Relaxed structures: Fm-3m HfN(100) on Fd-3m PrPt2(100)

13 cells of HfN(100) on 4 of PrPt2(100), with [05-1] along [011]; the film is strained by −4.5% and −4.5% in the plane and +1.5% along its normal. The learned potential PET-MAD placed the film on the substrate, for up to three pairs of terminations. DFT then relaxed up to 6 Å on each side of the interface, with the rest of the substrate held and the rest of the film rigid, and the same atoms of each slab alone.

The interface (78 Hf, 78 N, 24 Pr and 48 Pt atoms), relaxed in r2SCAN+rVV10:
228
Lattice="10.9866 0 0 0 10.9866 0 0 0 38.4" pbc="T T F"
Pr 2.739 2.756 6.715
Pr 8.232 2.756 6.715
Pr 2.739 8.249 6.715
Pr 8.232 8.249 6.715
Pt 1.319 0.005 7.669
Pt 6.812 0.005 7.669
Pt 1.319 5.498 7.669
Pt 4.173 5.49 7.673
Pt 6.812 5.498 7.669
Pt 9.666 5.49 7.673
Pt 4.173 10.983 7.673
Pt 9.666 10.983 7.673
Pr 5.489 2.75 8.629
Pr 10.982 2.75 8.629
Pr 5.489 8.243 8.629
Pr 10.982 8.243 8.629
Pt 2.747 1.387 9.556
Pt 8.24 1.387 9.556
Pt 2.74 4.106 9.553
Pt 8.234 4.106 9.553
Pt 2.747 6.881 9.556
Pt 8.24 6.881 9.556
Pt 2.74 9.599 9.553
Pt 8.234 9.599 9.553
Pr 0.001 0.005 10.578
Pr 5.494 0.005 10.578
Pr 0.001 5.498 10.578
Pr 5.494 5.498 10.578
Pt 1.377 2.747 11.545
Pt 4.125 2.748 11.537
Pt 6.871 2.747 11.545
Pt 9.619 2.748 11.537
Pt 1.377 8.24 11.545
Pt 4.125 8.241 11.537
Pt 6.871 8.24 11.545
Pt 9.619 8.241 11.537
Pr 2.749 0.049 12.514
Pr 8.246 0.01 12.532
Pr 2.756 5.472 12.518
Pr 8.241 5.46 12.529
Pt 0.011 4.128 13.423
Pt 0.021 1.389 13.483
Pt 5.503 1.369 13.487
Pt 5.497 4.099 13.476
Pt 0.038 6.881 13.453
Pt 5.465 6.86 13.457
Pt 0.005 9.635 13.477
Pt 5.508 9.613 13.463
Pr 8.216 8.244 14.394
Pr 2.763 8.275 14.363
Pr 8.294 2.696 14.487
Pr 2.774 2.771 14.494
Pt 6.887 5.515 15.335
Pt 9.669 5.514 15.325
Pt 1.393 0.058 15.407
Pt 9.624 0.083 15.43
Pt 4.135 5.43 15.41
Pt 1.378 5.463 15.359
Pt 4.149 10.936 15.376
Pt 6.867 10.916 15.42
Pr 10.94 8.345 16.474
Pr 5.621 2.756 16.58
Pr 0.034 2.855 16.633
Pr 5.479 8.055 16.586
Pt 2.684 6.934 17.136
Pt 8.304 4.146 17.206
Pt 2.914 1.394 17.299
Pt 8.316 6.807 17.268
Pt 8.255 9.526 17.284
Pt 2.784 9.6 17.27
Pt 8.165 1.336 17.44
Pt 2.699 4.109 17.411
Hf 9.926 5.842 19.39
Hf 2.411 10.878 19.524
Hf 8.312 3.247 19.627
Hf 3.219 6.692 19.593
Hf 3.997 2.455 19.699
Hf 7.506 7.554 19.676
Hf 9.16 10.04 19.656
Hf 6.64 0.758 19.75
Hf 1.548 4.143 19.862
N 5.359 7.108 19.944
N 6.156 2.858 20.024
N 10.419 3.735 19.988
Hf 5.802 4.99 19.98
N 0.296 10.472 20.04
N 4.496 0.346 20.098
Hf 10.848 1.575 20.093
N 3.681 4.607 20.14
N 1.073 6.228 20.083
Hf 0.739 8.349 20.067
Hf 4.903 9.227 20.058
N 7.054 9.642 20.143
N 8.74 1.147 20.181
N 1.964 1.987 20.204
N 7.944 5.415 20.153
N 9.601 7.913 20.153
N 2.823 8.778 20.217
N 6.622 0.756 22.184
N 10.847 1.604 22.224
N 4.091 2.452 22.218
N 8.316 3.29 22.24
N 1.554 4.133 22.202
N 5.792 4.981 22.16
N 7.468 7.518 22.235
N 0.708 8.354 22.241
N 4.94 9.211 22.218
N 9.171 10.046 22.244
Hf 6.201 2.859 22.333
Hf 3.669 4.564 22.349
Hf 7.917 5.406 22.331
N 10.011 5.829 22.329
Hf 1.13 6.23 22.349
N 3.244 6.671 22.266
Hf 9.572 7.928 22.349
N 2.4 10.892 22.304
Hf 4.506 0.355 22.359
Hf 8.72 1.172 22.377
Hf 1.994 2.018 22.38
Hf 10.416 3.733 22.364
Hf 5.364 7.089 22.36
Hf 2.826 8.782 22.387
Hf 7.065 9.636 22.366
Hf 0.29 10.472 22.38
Hf 5.786 4.98 24.534
Hf 4.943 9.206 24.548
Hf 6.626 0.756 24.577
Hf 10.854 1.602 24.553
Hf 4.098 2.446 24.583
Hf 8.316 3.289 24.594
Hf 1.559 4.133 24.575
Hf 10.008 5.822 24.624
Hf 3.252 6.667 24.604
Hf 7.472 7.515 24.591
Hf 0.711 8.36 24.558
Hf 9.159 10.051 24.599
Hf 2.406 10.899 24.617
N 4.511 0.335 24.716
N 8.738 1.179 24.716
N 1.987 2.019 24.729
N 6.209 2.867 24.704
N 10.428 3.717 24.709
N 3.669 4.56 24.711
N 7.902 5.402 24.703
N 1.136 6.246 24.707
N 5.359 7.093 24.712
N 9.58 7.936 24.711
N 2.827 8.783 24.726
N 7.055 9.626 24.721
N 0.292 10.473 24.722
Hf 4.516 0.332 26.948
N 6.629 0.754 26.948
Hf 8.742 1.177 26.948
N 10.855 1.6 26.948
Hf 1.981 2.022 26.948
N 4.094 2.445 26.948
Hf 6.207 2.867 26.948
N 8.319 3.29 26.948
Hf 10.432 3.712 26.948
N 1.558 4.135 26.948
Hf 3.671 4.558 26.948
N 5.784 4.98 26.948
Hf 7.897 5.403 26.948
N 10.01 5.825 26.948
Hf 1.136 6.248 26.948
N 3.249 6.67 26.948
Hf 5.362 7.093 26.948
N 7.474 7.516 26.948
Hf 9.587 7.938 26.948
N 0.713 8.361 26.948
Hf 2.826 8.783 26.948
N 4.939 9.206 26.948
Hf 7.052 9.628 26.948
N 9.165 10.051 26.948
Hf 0.291 10.473 26.948
N 2.404 10.896 26.948
N 4.518 0.332 29.24
Hf 6.629 0.754 29.24
N 8.743 1.177 29.24
Hf 10.855 1.599 29.24
N 1.982 2.022 29.24
Hf 4.094 2.445 29.24
N 6.208 2.867 29.24
Hf 8.32 3.29 29.24
N 10.434 3.712 29.24
Hf 1.559 4.135 29.24
N 3.673 4.557 29.24
Hf 5.784 4.98 29.24
N 7.898 5.402 29.24
Hf 10.01 5.825 29.24
N 1.137 6.248 29.24
Hf 3.249 6.67 29.24
N 5.363 7.093 29.24
Hf 7.474 7.515 29.24
N 9.588 7.938 29.24
Hf 0.714 8.36 29.24
N 2.828 8.783 29.24
Hf 4.939 9.206 29.24
N 7.053 9.628 29.24
Hf 9.165 10.051 29.24
N 0.292 10.473 29.24
Hf 2.404 10.896 29.24
Hf 4.519 0.333 31.427
Hf 8.745 1.178 31.427
Hf 1.984 2.023 31.427
Hf 6.209 2.868 31.427
Hf 10.435 3.713 31.427
Hf 3.674 4.559 31.427
Hf 7.899 5.404 31.427
Hf 1.139 6.249 31.427
Hf 5.364 7.094 31.427
Hf 9.59 7.939 31.427
Hf 2.829 8.784 31.427
Hf 7.054 9.629 31.427
Hf 0.293 10.474 31.427
N 6.632 0.755 31.681
N 10.857 1.6 31.681
N 4.096 2.445 31.681
N 8.322 3.29 31.681
N 1.561 4.136 31.681
N 5.787 4.981 31.681
N 10.012 5.826 31.681
N 3.251 6.671 31.681
N 7.477 7.516 31.681
N 0.716 8.361 31.681
N 4.942 9.206 31.681
N 9.167 10.052 31.681
N 2.406 10.897 31.681

The strained slab of Fm-3m HfN(100) alone (78 Hf and 78 N atoms), relaxed in r2SCAN+rVV10:
156
Lattice="10.9866 0 0 0 10.9866 0 0 0 25.6" pbc="T T F"
N 4.537 0.326 6.954
N 8.762 1.171 6.954
N 2.001 2.016 6.954
N 6.227 2.861 6.954
N 10.453 3.706 6.955
N 3.692 4.551 6.954
N 7.917 5.396 6.954
N 1.156 6.242 6.954
N 5.382 7.087 6.954
N 9.607 7.932 6.954
N 2.846 8.777 6.955
N 7.072 9.622 6.954
N 0.311 10.467 6.955
Hf 6.65 0.748 7.148
Hf 10.875 1.593 7.148
Hf 4.114 2.438 7.148
Hf 8.34 3.284 7.148
Hf 1.579 4.129 7.148
Hf 5.804 4.974 7.148
Hf 10.03 5.819 7.148
Hf 3.269 6.664 7.148
Hf 7.495 7.509 7.148
Hf 0.734 8.354 7.148
Hf 4.959 9.199 7.148
Hf 9.185 10.045 7.148
Hf 2.424 10.89 7.148
N 6.65 0.749 9.281
N 10.875 1.594 9.281
N 4.114 2.439 9.28
N 8.34 3.284 9.281
N 1.579 4.129 9.281
N 5.804 4.974 9.281
N 10.03 5.819 9.281
N 3.269 6.664 9.281
N 7.495 7.51 9.281
N 0.734 8.355 9.281
N 4.959 9.2 9.281
N 9.185 10.045 9.281
N 2.424 10.89 9.28
Hf 4.537 0.326 9.4
Hf 8.762 1.171 9.4
Hf 2.001 2.016 9.4
Hf 6.227 2.861 9.4
Hf 10.453 3.707 9.4
Hf 3.692 4.552 9.4
Hf 7.917 5.397 9.4
Hf 1.156 6.242 9.4
Hf 5.382 7.087 9.4
Hf 9.607 7.932 9.4
Hf 2.846 8.777 9.4
Hf 7.072 9.622 9.4
Hf 0.311 10.468 9.4
Hf 6.65 0.749 11.562
Hf 10.875 1.594 11.562
Hf 4.114 2.439 11.562
Hf 8.34 3.284 11.562
Hf 1.579 4.129 11.562
Hf 5.805 4.974 11.562
Hf 10.03 5.819 11.562
Hf 3.269 6.664 11.562
Hf 7.495 7.51 11.562
Hf 0.734 8.355 11.562
Hf 4.959 9.2 11.562
Hf 9.185 10.045 11.562
Hf 2.424 10.89 11.562
N 4.537 0.326 11.721
N 8.762 1.171 11.721
N 2.002 2.016 11.721
N 6.227 2.861 11.721
N 10.453 3.707 11.721
N 3.692 4.552 11.721
N 7.917 5.397 11.721
N 1.156 6.242 11.721
N 5.382 7.087 11.721
N 9.608 7.932 11.721
N 2.847 8.777 11.721
N 7.072 9.623 11.721
N 0.311 10.468 11.721
Hf 4.537 0.326 13.943
N 6.65 0.749 13.943
Hf 8.763 1.171 13.943
N 10.876 1.594 13.943
Hf 2.002 2.016 13.943
N 4.115 2.439 13.943
Hf 6.227 2.861 13.943
N 8.34 3.284 13.943
Hf 10.453 3.707 13.943
N 1.579 4.129 13.943
Hf 3.692 4.552 13.943
N 5.805 4.974 13.943
Hf 7.918 5.397 13.943
N 10.03 5.819 13.943
Hf 1.157 6.242 13.943
N 3.269 6.664 13.943
Hf 5.382 7.087 13.943
N 7.495 7.51 13.943
Hf 9.608 7.932 13.943
N 0.734 8.355 13.943
Hf 2.847 8.777 13.943
N 4.96 9.2 13.943
Hf 7.072 9.623 13.943
N 9.185 10.045 13.943
Hf 0.311 10.468 13.943
N 2.424 10.89 13.943
N 4.538 0.326 16.235
Hf 6.65 0.748 16.235
N 8.764 1.171 16.235
Hf 10.876 1.593 16.235
N 2.003 2.016 16.235
Hf 4.115 2.439 16.235
N 6.229 2.861 16.235
Hf 8.34 3.284 16.235
N 10.454 3.706 16.235
Hf 1.579 4.129 16.235
N 3.693 4.551 16.235
Hf 5.805 4.974 16.235
N 7.919 5.397 16.235
Hf 10.031 5.819 16.235
N 1.158 6.242 16.235
Hf 3.27 6.664 16.235
N 5.384 7.087 16.235
Hf 7.495 7.509 16.235
N 9.609 7.932 16.235
Hf 0.734 8.354 16.235
N 2.848 8.777 16.235
Hf 4.96 9.2 16.235
N 7.074 9.622 16.235
Hf 9.185 10.045 16.235
N 0.313 10.467 16.235
Hf 2.424 10.89 16.235
Hf 4.54 0.327 18.422
Hf 8.765 1.172 18.422
Hf 2.004 2.017 18.422
Hf 6.23 2.862 18.422
Hf 10.456 3.708 18.422
Hf 3.695 4.553 18.422
Hf 7.92 5.398 18.422
Hf 1.159 6.243 18.422
Hf 5.385 7.088 18.422
Hf 9.61 7.933 18.422
Hf 2.849 8.778 18.422
Hf 7.075 9.623 18.422
Hf 0.314 10.469 18.422
N 6.653 0.749 18.676
N 10.878 1.594 18.676
N 4.117 2.439 18.676
N 8.343 3.284 18.676
N 1.582 4.13 18.676
N 5.808 4.975 18.676
N 10.033 5.82 18.676
N 3.272 6.665 18.676
N 7.498 7.51 18.676
N 0.737 8.355 18.676
N 4.962 9.2 18.676
N 9.188 10.046 18.676
N 2.427 10.891 18.676

The interface (78 Hf, 78 N, 24 Pr and 48 Pt atoms), relaxed in r2SCAN+rVV10:
228
Lattice="10.9866 0 0 0 10.9866 0 0 0 38.4" pbc="T T F"
Pt 4.452 5.481 6.715
Pt 9.946 5.481 6.715
Pt 4.452 10.975 6.715
Pt 9.946 10.975 6.715
Pr 0.162 2.754 7.022
Pr 5.655 2.754 7.022
Pr 0.162 8.248 7.022
Pr 5.655 8.248 7.022
Pt 2.659 4.137 8.248
Pt 8.152 4.137 8.248
Pt 2.659 9.63 8.248
Pt 8.152 9.63 8.248
Pt 2.675 1.35 8.256
Pt 8.168 1.35 8.256
Pt 2.675 6.843 8.256
Pt 8.168 6.843 8.256
Pr 0.082 0.006 9.214
Pr 5.576 0.006 9.214
Pr 0.082 5.499 9.214
Pr 5.576 5.499 9.214
Pt 1.349 2.744 10.184
Pt 6.842 2.744 10.184
Pt 4.111 2.751 10.156
Pt 9.604 2.751 10.156
Pt 1.349 8.238 10.184
Pt 4.111 8.244 10.156
Pt 6.842 8.238 10.184
Pt 9.604 8.244 10.156
Pr 2.79 5.491 11.146
Pr 8.284 5.491 11.146
Pr 2.79 10.984 11.146
Pr 8.284 10.984 11.146
Pt 0 1.373 12.145
Pt 5.493 1.373 12.145
Pt 0 4.12 12.145
Pt 5.493 4.12 12.145
Pt 0 6.867 12.145
Pt 5.493 6.867 12.145
Pt 0 9.613 12.145
Pt 5.493 9.613 12.145
Pr 2.778 2.74 13.064
Pr 8.312 2.781 13.075
Pr 2.702 8.23 13.109
Pr 8.346 8.215 13.179
Pt 4.006 5.54 14.033
Pt 6.902 10.936 13.987
Pt 4.106 0.014 14.063
Pt 6.822 5.465 14.12
Pt 9.533 5.474 14.143
Pt 1.393 10.928 14.09
Pt 9.626 10.964 14.072
Pt 1.302 5.555 14.187
Pr 5.573 2.725 14.847
Pr 5.549 8.214 14.855
Pr 0.17 2.732 14.955
Pr 0.128 8.224 15.201
Pt 8.132 1.544 15.774
Pt 2.697 3.95 15.952
Pt 2.847 9.427 15.985
Pt 2.709 1.215 16.095
Pt 8.226 9.735 16.085
Pt 8.022 6.993 16.156
Pt 8.005 4.318 16.412
Pt 2.664 6.713 16.408
Pr 5.289 5.325 16.832
Pr 5.733 10.956 16.865
Pr 0.062 0.059 16.96
Pr 10.822 5.453 16.987
Pt 9.77 2.65 17.427
Pt 4.503 2.519 17.503
Pt 4.862 8.195 17.558
Pt 9.798 8.362 17.762
Hf 7.152 8.328 19.047
Hf 8.007 4.195 19.228
Hf 2.907 7.467 19.186
Hf 10.554 2.49 19.84
Hf 3.801 3.335 19.846
N 6.713 10.47 19.756
Hf 8.808 10.901 19.835
N 10.963 0.326 19.907
Hf 2.121 0.769 19.909
Hf 6.285 1.686 19.904
Hf 0.396 9.169 19.89
N 8.383 2.116 20.024
N 1.694 2.886 20.037
N 10.075 4.631 19.972
N 3.375 5.489 20.014
N 7.583 6.298 19.978
Hf 9.664 6.719 20.004
N 2.509 9.559 19.955
Hf 4.618 9.98 20.005
N 4.193 1.161 20.115
N 5.992 3.81 20.061
Hf 1.29 5.01 20.071
Hf 5.494 5.922 20.137
N 0.904 7.095 20.076
N 9.116 8.816 20.137
N 5.072 7.958 20.165
N 2.081 0.756 22.087
N 6.31 1.615 22.116
N 10.537 2.474 22.135
N 3.79 3.324 22.119
N 0.386 9.226 22.135
N 8.832 10.938 22.065
N 1.244 4.997 22.178
N 9.701 6.71 22.187
N 4.622 10.07 22.175
Hf 10.949 0.353 22.299
Hf 4.196 1.199 22.341
Hf 8.418 2.073 22.293
Hf 1.674 2.873 22.34
Hf 5.922 3.736 22.322
N 8.003 4.179 22.298
Hf 10.091 4.581 22.341
N 5.482 5.852 22.267
Hf 7.597 6.287 22.331
Hf 0.847 7.128 22.335
N 2.946 7.535 22.334
N 7.15 8.382 22.349
Hf 9.233 8.826 22.31
Hf 2.499 9.617 22.325
Hf 6.745 10.486 22.343
Hf 3.362 5.442 22.36
Hf 5.049 7.972 22.359
Hf 2.085 0.779 24.477
Hf 6.31 1.624 24.482
Hf 10.54 2.465 24.495
Hf 3.778 3.305 24.506
Hf 1.243 5 24.491
Hf 5.467 5.844 24.527
Hf 9.703 6.697 24.512
Hf 0.391 9.239 24.493
Hf 4.621 10.085 24.506
Hf 8.849 10.931 24.485
Hf 8.013 4.154 24.576
Hf 2.928 7.542 24.593
Hf 7.163 8.396 24.6
N 10.961 0.359 24.687
N 4.199 1.206 24.717
N 8.426 2.054 24.686
N 1.665 2.89 24.71
N 5.897 3.734 24.698
N 10.116 4.576 24.696
N 3.353 5.429 24.705
N 7.584 6.275 24.68
N 0.827 7.123 24.701
N 5.047 7.966 24.696
N 9.268 8.809 24.685
N 2.507 9.648 24.693
N 6.736 10.497 24.683
Hf 10.962 0.357 26.916
N 2.088 0.78 26.916
Hf 4.201 1.203 26.916
N 6.314 1.625 26.916
Hf 8.427 2.048 26.916
N 10.54 2.47 26.916
Hf 1.666 2.893 26.916
N 3.779 3.315 26.916
Hf 5.891 3.738 26.916
N 8.004 4.161 26.916
Hf 10.117 4.583 26.916
N 1.243 5.006 26.916
Hf 3.356 5.428 26.916
N 5.469 5.851 26.916
Hf 7.582 6.273 26.916
N 9.694 6.696 26.916
Hf 0.821 7.118 26.916
N 2.933 7.541 26.916
Hf 5.046 7.964 26.916
N 7.159 8.386 26.916
Hf 9.272 8.809 26.916
N 0.398 9.231 26.916
Hf 2.511 9.654 26.916
N 4.624 10.076 26.916
Hf 6.736 10.499 26.916
N 8.849 10.922 26.916
N 10.963 0.357 29.207
Hf 2.088 0.78 29.207
N 4.202 1.202 29.207
Hf 6.314 1.625 29.207
N 8.428 2.047 29.207
Hf 10.54 2.47 29.207
N 1.667 2.893 29.207
Hf 3.779 3.315 29.207
N 5.893 3.738 29.207
Hf 8.004 4.16 29.207
N 10.118 4.583 29.207
Hf 1.243 5.005 29.207
N 3.357 5.428 29.207
Hf 5.469 5.851 29.207
N 7.583 6.273 29.207
Hf 9.695 6.696 29.207
N 0.822 7.118 29.207
Hf 2.934 7.541 29.207
N 5.048 7.963 29.207
Hf 7.159 8.386 29.207
N 9.273 8.808 29.207
Hf 0.398 9.231 29.207
N 2.512 9.654 29.207
Hf 4.624 10.076 29.207
N 6.738 10.499 29.207
Hf 8.85 10.921 29.207
Hf 10.965 0.358 31.394
Hf 4.204 1.204 31.394
Hf 8.429 2.049 31.394
Hf 1.668 2.894 31.394
Hf 5.894 3.739 31.394
Hf 10.12 4.584 31.394
Hf 3.359 5.429 31.394
Hf 7.584 6.274 31.394
Hf 0.823 7.119 31.394
Hf 5.049 7.965 31.394
Hf 9.274 8.81 31.394
Hf 2.514 9.655 31.394
Hf 6.739 10.5 31.394
N 2.091 0.781 31.648
N 6.317 1.626 31.648
N 10.542 2.471 31.648
N 3.781 3.316 31.648
N 8.007 4.161 31.648
N 1.246 5.006 31.648
N 5.471 5.851 31.648
N 9.697 6.697 31.648
N 2.936 7.542 31.648
N 7.162 8.387 31.648
N 0.401 9.232 31.648
N 4.626 10.077 31.648
N 8.852 10.922 31.648

The interface (78 Hf, 78 N, 24 Pr and 48 Pt atoms), relaxed in r2SCAN+rVV10:
228
Lattice="10.9866 0 0 0 10.9866 0 0 0 38.4" pbc="T T F"
Pt 4.186 0 6.945
Pt 9.68 0 6.945
Pt 1.311 5.492 6.943
Pt 4.186 5.494 6.945
Pt 6.804 5.492 6.943
Pt 9.68 5.494 6.945
Pt 1.311 10.985 6.943
Pt 6.804 10.985 6.943
Pr 0.007 2.752 7.226
Pr 5.501 2.752 7.226
Pr 0.007 8.245 7.226
Pr 5.501 8.245 7.226
Pt 2.749 1.38 8.784
Pt 8.242 1.38 8.784
Pt 2.747 4.108 8.777
Pt 8.241 4.108 8.777
Pt 2.749 6.873 8.784
Pt 8.242 6.873 8.784
Pt 2.747 9.601 8.777
Pt 8.241 9.601 8.777
Pr 0 0.002 9.606
Pr 5.493 0.002 9.606
Pr 0 5.495 9.606
Pr 5.493 5.495 9.606
Pt 1.371 2.744 10.679
Pt 4.133 2.748 10.673
Pt 6.864 2.744 10.679
Pt 9.626 2.748 10.673
Pt 1.371 8.238 10.679
Pt 4.133 8.241 10.673
Pt 6.864 8.238 10.679
Pt 9.626 8.241 10.673
Pr 2.747 0 11.648
Pr 8.24 0 11.648
Pr 2.747 5.493 11.648
Pr 8.24 5.493 11.648
Pt 5.51 1.383 12.604
Pt 10.969 1.383 12.584
Pt 0.005 4.117 12.621
Pt 5.495 4.112 12.623
Pt 5.506 6.876 12.618
Pt 10.98 6.858 12.628
Pt 0.016 9.592 12.583
Pt 5.492 9.605 12.607
Pr 2.75 2.743 13.609
Pr 8.21 2.769 13.608
Pr 2.787 8.216 13.591
Pr 8.254 8.247 13.633
Pt 1.413 0.009 14.449
Pt 4.143 0.043 14.534
Pt 4.085 5.495 14.523
Pt 6.93 5.52 14.52
Pt 9.599 10.95 14.468
Pt 6.883 10.963 14.532
Pt 1.421 5.477 14.577
Pt 9.601 5.465 14.59
Pr 5.443 2.751 15.536
Pr 10.962 2.792 15.458
Pr 0.073 8.146 15.464
Pr 5.522 8.258 15.525
Pt 2.757 9.623 16.443
Pt 8.301 1.368 16.475
Pt 2.683 1.406 16.573
Pt 8.313 6.823 16.746
Pt 8.33 9.565 16.653
Pt 2.773 4.154 16.768
Pt 8.229 4.067 16.87
Pt 2.736 6.926 16.911
Pr 5.522 5.506 17.043
Pr 0.018 10.967 16.967
Pr 5.572 0.002 17.169
Pr 0.03 5.462 17.214
Hf 1.851 2.477 18.956
Hf 9.333 8.378 18.967
Hf 2.646 9.198 19.019
Hf 8.535 1.629 19.064
Hf 3.389 5.021 19.427
Hf 7.796 5.815 19.371
N 6.464 1.17 19.701
N 10.687 2.006 19.747
Hf 6.006 3.29 19.675
N 5.595 5.425 19.707
Hf 5.182 7.563 19.724
N 4.72 9.671 19.686
N 2.193 0.333 19.835
N 1.339 4.556 19.779
N 9.848 6.282 19.758
N 0.513 8.833 19.772
Hf 6.96 10.041 19.834
N 9.004 10.509 19.841
Hf 4.228 0.796 19.866
N 3.801 2.903 19.882
N 8.13 3.64 19.902
Hf 10.229 4.051 19.866
Hf 0.968 6.792 19.854
N 3.061 7.205 19.922
N 7.39 7.935 19.886
Hf 0.112 10.911 20.019
N 6.003 3.304 21.919
N 3.484 5.016 21.942
N 5.193 7.533 21.939
N 4.335 0.785 22.001
N 10.243 4.16 22.011
Hf 5.6 5.418 22.05
N 7.711 5.824 21.951
N 0.95 6.678 22.011
N 6.861 10.057 21.989
Hf 2.225 0.354 22.12
Hf 6.464 1.202 22.097
N 8.565 1.608 22.127
Hf 10.666 2.046 22.131
N 1.781 2.453 22.143
Hf 3.87 2.914 22.099
Hf 8.118 3.714 22.107
Hf 1.389 4.56 22.105
Hf 9.805 6.279 22.102
Hf 3.074 7.126 22.11
Hf 7.329 7.928 22.1
N 9.416 8.387 22.137
Hf 0.531 8.791 22.128
N 2.633 9.232 22.145
Hf 4.735 9.64 22.106
Hf 8.971 10.485 22.117
N 0.105 10.912 22.106
Hf 4.333 0.775 24.287
Hf 6.017 3.314 24.288
Hf 10.243 4.152 24.3
Hf 3.488 4.998 24.334
Hf 7.709 5.84 24.339
Hf 0.954 6.685 24.302
Hf 5.183 7.526 24.286
Hf 6.866 10.064 24.289
Hf 0.106 10.913 24.321
Hf 8.541 1.622 24.394
Hf 1.802 2.477 24.397
N 5.599 5.42 24.448
Hf 9.394 8.361 24.395
Hf 2.655 9.217 24.4
N 2.219 0.35 24.461
N 6.443 1.194 24.457
N 10.668 2.038 24.459
N 3.905 2.884 24.455
N 8.132 3.724 24.456
N 1.372 4.573 24.461
N 9.826 6.264 24.458
N 3.066 7.115 24.461
N 7.293 7.954 24.455
N 0.53 8.8 24.458
N 4.754 9.645 24.46
N 8.979 10.489 24.46
Hf 2.218 0.348 26.7
N 4.331 0.771 26.7
Hf 6.444 1.193 26.7
N 8.557 1.616 26.7
Hf 10.67 2.038 26.7
N 1.796 2.461 26.7
Hf 3.909 2.883 26.7
N 6.021 3.306 26.7
Hf 8.134 3.729 26.7
N 10.247 4.151 26.7
Hf 1.373 4.574 26.7
N 3.486 4.996 26.7
Hf 5.599 5.419 26.7
N 7.712 5.841 26.7
Hf 9.825 6.264 26.7
N 0.951 6.686 26.7
Hf 3.063 7.109 26.7
N 5.176 7.532 26.7
Hf 7.289 7.954 26.7
N 9.402 8.377 26.7
Hf 0.528 8.799 26.7
N 2.641 9.222 26.7
Hf 4.754 9.644 26.7
N 6.867 10.067 26.7
Hf 8.979 10.49 26.7
N 0.105 10.912 26.7
N 2.22 0.348 28.991
Hf 4.331 0.77 28.992
N 6.445 1.193 28.991
Hf 8.557 1.615 28.992
N 10.671 2.038 28.991
Hf 1.796 2.461 28.992
N 3.91 2.883 28.991
Hf 6.022 3.306 28.992
N 8.136 3.728 28.991
Hf 10.247 4.151 28.992
N 1.375 4.573 28.991
Hf 3.486 4.996 28.992
N 5.6 5.418 28.991
Hf 7.712 5.841 28.992
N 9.826 6.264 28.991
Hf 0.951 6.686 28.992
N 3.065 7.109 28.991
Hf 5.176 7.531 28.992
N 7.29 7.954 28.991
Hf 9.402 8.377 28.992
N 0.529 8.799 28.991
Hf 2.641 9.222 28.992
N 4.755 9.644 28.991
Hf 6.867 10.067 28.992
N 8.981 10.489 28.991
Hf 0.106 10.912 28.992
Hf 2.221 0.349 31.179
Hf 6.447 1.194 31.179
Hf 10.672 2.039 31.179
Hf 3.911 2.884 31.179
Hf 8.137 3.73 31.179
Hf 1.376 4.575 31.179
Hf 5.601 5.42 31.179
Hf 9.827 6.265 31.179
Hf 3.066 7.11 31.179
Hf 7.292 7.955 31.179
Hf 0.531 8.8 31.179
Hf 4.756 9.645 31.179
Hf 8.982 10.491 31.179
N 4.334 0.771 31.433
N 8.559 1.616 31.433
N 1.798 2.461 31.433
N 6.024 3.307 31.433
N 10.25 4.152 31.433
N 3.489 4.997 31.433
N 7.714 5.842 31.433
N 0.953 6.687 31.433
N 5.179 7.532 31.433
N 9.405 8.377 31.433
N 2.644 9.222 31.433
N 6.869 10.068 31.433
N 0.108 10.913 31.433
